Relaxed structures: Pnnm FeAs2(010) on Fd-3m Si(111)

6 cells of FeAs2(010) on 7 of Si(111), with [103] along [2-31]; the film is strained by +2.4% and −3.1% in the plane and +0.7% along its normal. The learned potential PET-MAD placed the film on the substrate, for up to three pairs of terminations. DFT then relaxed up to 6 Å on each side of the interface, with the rest of the substrate held and the rest of the film rigid, and the same atoms of each slab alone.

The interface (96 As, 48 Fe, 7 H and 112 Si atoms), relaxed in r2SCAN+rVV10:
263
Lattice="-1.9202 9.9774 0 -7.6806 -6.6516 0 0 0 64" pbc="T T F"
H -5.749 -3.32 7.605
H -7.669 0.006 7.605
H -3.829 0.006 7.605
H -9.589 3.332 7.605
H -5.749 3.332 7.605
H -1.909 3.332 7.605
H -3.829 6.657 7.605
Si -5.752 -3.322 9.099
Si -7.672 0.004 9.099
Si -3.832 0.004 9.099
Si -9.592 3.33 9.099
Si -5.752 3.33 9.099
Si -1.911 3.33 9.099
Si -3.832 6.655 9.099
Si -7.673 -2.215 9.855
Si -3.833 -2.215 9.855
Si -5.753 1.111 9.855
Si -1.913 1.111 9.855
Si -7.673 4.437 9.855
Si -3.833 4.437 9.855
Si -1.912 7.763 9.855
Si -7.671 -2.214 12.204
Si -3.831 -2.214 12.204
Si -5.751 1.112 12.204
Si -1.911 1.112 12.204
Si -7.671 4.438 12.204
Si -3.831 4.438 12.204
Si -1.911 7.764 12.204
Si -7.671 -4.431 12.984
Si -5.751 -1.106 12.984
Si -1.911 -1.106 12.984
Si -7.671 2.22 12.984
Si -3.831 2.22 12.984
Si -5.751 5.546 12.984
Si -1.91 5.546 12.984
Si -7.681 -4.434 15.33
Si -5.76 -1.109 15.33
Si -1.92 -1.109 15.33
Si -7.681 2.217 15.33
Si -3.84 2.217 15.33
Si -5.76 5.543 15.33
Si -1.92 5.543 15.33
Si -5.76 -3.326 16.114
Si -7.681 0 16.114
Si -3.84 0 16.114
Si 0 0 16.114
Si -5.76 3.326 16.114
Si -1.92 3.326 16.114
Si -3.84 6.652 16.114
Si -5.76 -3.326 18.466
Si -7.681 0 18.466
Si -3.84 0 18.466
Si 0 0 18.466
Si -5.76 3.326 18.466
Si -1.92 3.326 18.466
Si -3.84 6.652 18.466
Si -7.681 -2.217 19.25
Si -3.84 -2.217 19.25
Si -5.76 1.109 19.25
Si -1.92 1.109 19.25
Si -7.681 4.434 19.25
Si -3.84 4.434 19.25
Si -1.92 7.76 19.25
Si -7.681 -2.217 21.602
Si -3.84 -2.217 21.602
Si -5.76 1.109 21.602
Si -1.92 1.109 21.602
Si -7.681 4.434 21.602
Si -3.84 4.434 21.602
Si -1.92 7.76 21.602
Si -7.681 -4.434 22.386
Si -5.76 -1.109 22.386
Si -1.92 -1.109 22.386
Si -7.681 2.217 22.386
Si -3.84 2.217 22.386
Si -5.76 5.543 22.386
Si -1.92 5.543 22.386
Si -7.681 -4.434 24.737
Si -5.76 -1.109 24.737
Si -1.92 -1.109 24.737
Si -7.681 2.217 24.737
Si -3.84 2.217 24.737
Si -5.76 5.543 24.737
Si -1.92 5.543 24.737
Si -5.76 -3.326 25.521
Si -7.681 0 25.521
Si -3.84 0 25.521
Si 0 0 25.521
Si -5.76 3.326 25.521
Si -1.92 3.326 25.521
Si -3.84 6.652 25.521
Si -3.815 6.652 27.817
Si -5.787 -3.308 27.88
Si -7.668 0.009 27.921
Si -3.848 0.009 27.858
Si -5.754 3.324 27.88
Si -1.886 3.296 27.881
Si -1.921 9.971 27.889
Si -3.816 -2.228 28.537
Si -3.804 4.44 28.562
Si -5.728 1.127 28.738
Si -1.937 1.066 28.692
Si -7.67 4.454 28.651
Si -1.94 7.751 28.668
Si -7.695 -2.206 28.752
Si -3.731 -2.258 30.838
Si -3.682 4.506 30.871
Si -7.668 4.437 31.015
Si -2.074 7.734 31.012
Si -1.963 0.941 31.065
Si -7.767 -2.189 31.156
Si -5.713 1.098 31.165
Si -7.799 2.179 31.616
Si -5.647 5.512 31.618
Si -7.75 -4.503 31.709
Si -5.66 -1.256 31.676
Si -3.712 2.359 31.777
Si -2.019 -1.237 32.121
Si -1.955 5.649 32.106
As -4.833 -1.779 33.903
As -6.593 0.354 33.929
As -8.338 2.468 33.914
As -2.949 3.477 33.901
As -4.832 5.899 33.852
As -0.461 1.719 34.018
Fe -2.556 -1.858 34.465
Fe -2.61 5.735 34.467
Fe -4.417 0.292 34.819
Fe -0.86 3.819 34.755
Fe -8.014 4.478 34.819
Fe -6.246 2.426 34.883
As -2.269 7.913 35.333
As -6.24 -3.187 35.428
As -2.156 0.258 35.359
As -8.061 -0.802 35.497
As -5.984 4.638 35.594
As -4.137 2.399 35.657
As -3.187 -2.498 36.755
As -1.262 3.071 36.846
As -3.177 5.254 36.783
As -6.952 -5.881 36.852
As -5.079 -0.319 36.885
As -6.994 1.905 36.919
Fe -5.38 -2.493 37.615
Fe -1.48 0.858 37.582
Fe -9.219 1.925 37.604
Fe -7.299 -0.257 37.656
Fe -3.434 3.075 37.688
Fe -5.326 5.313 37.658
As -1.801 -1.321 38.428
As -5.609 -4.644 38.49
As -7.547 -2.422 38.488
As -3.671 0.894 38.491
As -5.61 3.139 38.519
As -1.802 6.422 38.462
As -4.678 -1.885 39.801
As -6.598 0.333 39.801
As -0.838 1.441 39.801
As -8.518 2.55 39.801
As -2.758 3.658 39.801
As -4.678 5.876 39.801
Fe -6.315 -5.248 40.633
Fe -8.235 -3.031 40.633
Fe -2.475 -1.922 40.633
Fe -4.395 0.295 40.633
Fe -6.315 2.512 40.633
Fe -2.475 5.838 40.633
As -6.038 -3.065 41.468
As -7.959 -0.848 41.468
As -2.198 0.261 41.468
As -4.118 2.478 41.468
As -6.038 4.695 41.468
As -2.198 8.021 41.468
As -7 -5.836 42.794
As -3.16 -2.51 42.794
As -5.08 -0.293 42.794
As -7 1.924 42.794
As -1.24 3.033 42.794
As -3.16 5.25 42.794
Fe -5.355 -2.477 43.631
Fe -7.275 -0.259 43.631
Fe -1.515 0.849 43.631
Fe -9.195 1.958 43.631
Fe -3.435 3.066 43.631
Fe -5.355 5.284 43.631
As -5.636 -4.66 44.461
As -7.556 -2.443 44.461
As -1.795 -1.334 44.461
As -3.716 0.883 44.461
As -5.636 3.1 44.461
As -1.795 6.426 44.461
As -4.678 -1.885 45.794
As -6.598 0.333 45.794
As -0.838 1.441 45.794
As -8.518 2.55 45.794
As -2.758 3.658 45.794
As -4.678 5.876 45.794
Fe -6.315 -5.248 46.626
Fe -8.235 -3.031 46.626
Fe -2.475 -1.922 46.626
Fe -4.395 0.295 46.626
Fe -6.315 2.512 46.626
Fe -2.475 5.838 46.626
As -6.038 -3.065 47.461
As -7.959 -0.848 47.461
As -2.198 0.261 47.461
As -4.118 2.478 47.461
As -6.038 4.695 47.461
As -2.198 8.021 47.461
As -7 -5.836 48.788
As -3.16 -2.51 48.788
As -5.08 -0.293 48.788
As -7 1.924 48.788
As -1.24 3.033 48.788
As -3.16 5.25 48.788
Fe -5.355 -2.477 49.624
Fe -7.275 -0.259 49.624
Fe -1.515 0.849 49.624
Fe -9.195 1.958 49.624
Fe -3.435 3.066 49.624
Fe -5.355 5.284 49.624
As -5.636 -4.66 50.455
As -7.556 -2.443 50.455
As -1.795 -1.334 50.455
As -3.716 0.883 50.455
As -5.636 3.1 50.455
As -1.795 6.426 50.455
As -4.663 -1.878 51.765
As -6.583 0.339 51.765
As -0.823 1.448 51.765
As -8.503 2.557 51.765
As -2.743 3.665 51.765
As -4.663 5.882 51.765
Fe -6.319 -5.252 52.594
Fe -8.239 -3.035 52.594
Fe -2.479 -1.926 52.594
Fe -4.399 0.291 52.594
Fe -6.319 2.508 52.594
Fe -2.479 5.834 52.594
As -6.045 -3.073 53.405
As -7.965 -0.856 53.405
As -2.204 0.253 53.405
As -4.125 2.47 53.405
As -6.045 4.687 53.405
As -2.204 8.013 53.405
As -7.02 -5.858 54.765
As -3.18 -2.533 54.765
As -5.1 -0.315 54.765
As -7.02 1.902 54.765
As -1.26 3.011 54.765
As -3.18 5.228 54.765
Fe -5.407 -2.523 55.482
Fe -7.327 -0.306 55.482
Fe -1.566 0.803 55.482
Fe -9.247 1.912 55.482
Fe -3.486 3.02 55.482
Fe -5.407 5.237 55.482
As -5.643 -4.667 56.468
As -7.563 -2.45 56.468
As -1.803 -1.341 56.468
As -3.723 0.876 56.468
As -5.643 3.093 56.468
As -1.803 6.419 56.468

The strained slab of Pnnm FeAs2(010) alone (96 As and 48 Fe atoms), relaxed in r2SCAN+rVV10:
144
Lattice="-1.9202 9.9774 0 -7.6806 -6.6516 0 0 0 35.84" pbc="T T F"
As -4.642 -1.885 6.516
As -6.563 0.332 6.517
As -0.802 1.441 6.517
As -8.483 2.549 6.516
As -2.722 3.658 6.516
As -4.642 5.875 6.517
Fe -6.34 -5.297 7.559
Fe -8.26 -3.079 7.559
Fe -2.499 -1.971 7.559
Fe -4.42 0.246 7.559
Fe -6.34 2.464 7.559
Fe -2.499 5.789 7.559
As -6.012 -3.073 8.231
As -7.932 -0.855 8.232
As -2.172 0.253 8.232
As -4.092 2.47 8.231
As -6.012 4.688 8.232
As -2.172 8.013 8.231
As -6.986 -5.856 9.626
As -3.145 -2.53 9.626
As -5.065 -0.313 9.626
As -6.986 1.904 9.626
As -1.225 3.013 9.626
As -3.145 5.23 9.626
Fe -5.336 -2.486 10.435
Fe -7.256 -0.269 10.435
Fe -1.495 0.84 10.435
Fe -9.176 1.948 10.435
Fe -3.415 3.057 10.435
Fe -5.336 5.274 10.435
As -5.602 -4.656 11.264
As -7.522 -2.439 11.264
As -1.762 -1.331 11.264
As -3.682 0.887 11.264
As -5.602 3.104 11.264
As -1.762 6.429 11.264
As -4.654 -1.893 12.594
As -6.574 0.324 12.594
As -0.814 1.433 12.594
As -8.495 2.541 12.594
As -2.734 3.65 12.594
As -4.654 5.867 12.594
Fe -6.292 -5.257 13.425
Fe -8.212 -3.04 13.425
Fe -2.451 -1.931 13.425
Fe -4.372 0.286 13.425
Fe -6.292 2.503 13.425
Fe -2.451 5.829 13.425
As -6.015 -3.074 14.261
As -7.935 -0.857 14.261
As -2.175 0.252 14.261
As -4.095 2.469 14.261
As -6.015 4.686 14.261
As -2.175 8.012 14.261
As -6.977 -5.845 15.587
As -3.137 -2.519 15.587
As -5.057 -0.301 15.587
As -6.977 1.916 15.587
As -1.216 3.024 15.587
As -3.137 5.242 15.587
Fe -5.332 -2.485 16.424
Fe -7.252 -0.268 16.424
Fe -1.491 0.841 16.424
Fe -9.172 1.949 16.424
Fe -3.412 3.058 16.424
Fe -5.332 5.275 16.424
As -5.612 -4.669 17.254
As -7.532 -2.452 17.254
As -1.772 -1.343 17.254
As -3.692 0.874 17.254
As -5.612 3.091 17.254
As -1.772 6.417 17.254
As -4.654 -1.893 18.587
As -6.574 0.324 18.587
As -0.814 1.433 18.587
As -8.495 2.541 18.587
As -2.734 3.65 18.587
As -4.654 5.867 18.587
Fe -6.292 -5.257 19.419
Fe -8.212 -3.04 19.419
Fe -2.451 -1.931 19.419
Fe -4.372 0.286 19.419
Fe -6.292 2.503 19.419
Fe -2.451 5.829 19.419
As -6.015 -3.074 20.254
As -7.935 -0.857 20.254
As -2.175 0.252 20.254
As -4.095 2.469 20.254
As -6.015 4.686 20.254
As -2.175 8.012 20.254
As -6.977 -5.845 21.58
As -3.137 -2.519 21.58
As -5.057 -0.301 21.58
As -6.977 1.916 21.58
As -1.216 3.024 21.58
As -3.137 5.242 21.58
Fe -5.332 -2.485 22.417
Fe -7.252 -0.268 22.417
Fe -1.491 0.841 22.417
Fe -9.172 1.949 22.417
Fe -3.412 3.058 22.417
Fe -5.332 5.275 22.417
As -5.612 -4.669 23.247
As -7.532 -2.452 23.247
As -1.772 -1.343 23.247
As -3.692 0.874 23.247
As -5.612 3.091 23.247
As -1.772 6.417 23.247
As -4.639 -1.886 24.557
As -6.559 0.331 24.557
As -0.799 1.439 24.557
As -8.48 2.548 24.557
As -2.719 3.657 24.557
As -4.639 5.874 24.557
Fe -6.296 -5.261 25.387
Fe -8.216 -3.044 25.387
Fe -2.455 -1.935 25.387
Fe -4.376 0.282 25.387
Fe -6.296 2.499 25.387
Fe -2.455 5.825 25.387
As -6.021 -3.082 26.198
As -7.941 -0.865 26.198
As -2.181 0.244 26.198
As -4.101 2.461 26.198
As -6.021 4.678 26.198
As -2.181 8.004 26.198
As -6.997 -5.867 27.558
As -3.156 -2.541 27.558
As -5.077 -0.324 27.558
As -6.997 1.893 27.558
As -1.236 3.002 27.558
As -3.156 5.219 27.558
Fe -5.383 -2.532 28.275
Fe -7.303 -0.314 28.275
Fe -1.543 0.794 28.275
Fe -9.223 1.903 28.275
Fe -3.463 3.011 28.275
Fe -5.383 5.229 28.275
As -5.62 -4.676 29.261
As -7.54 -2.458 29.261
As -1.779 -1.35 29.261
As -3.699 0.867 29.261
As -5.62 3.085 29.261
As -1.779 6.41 29.261
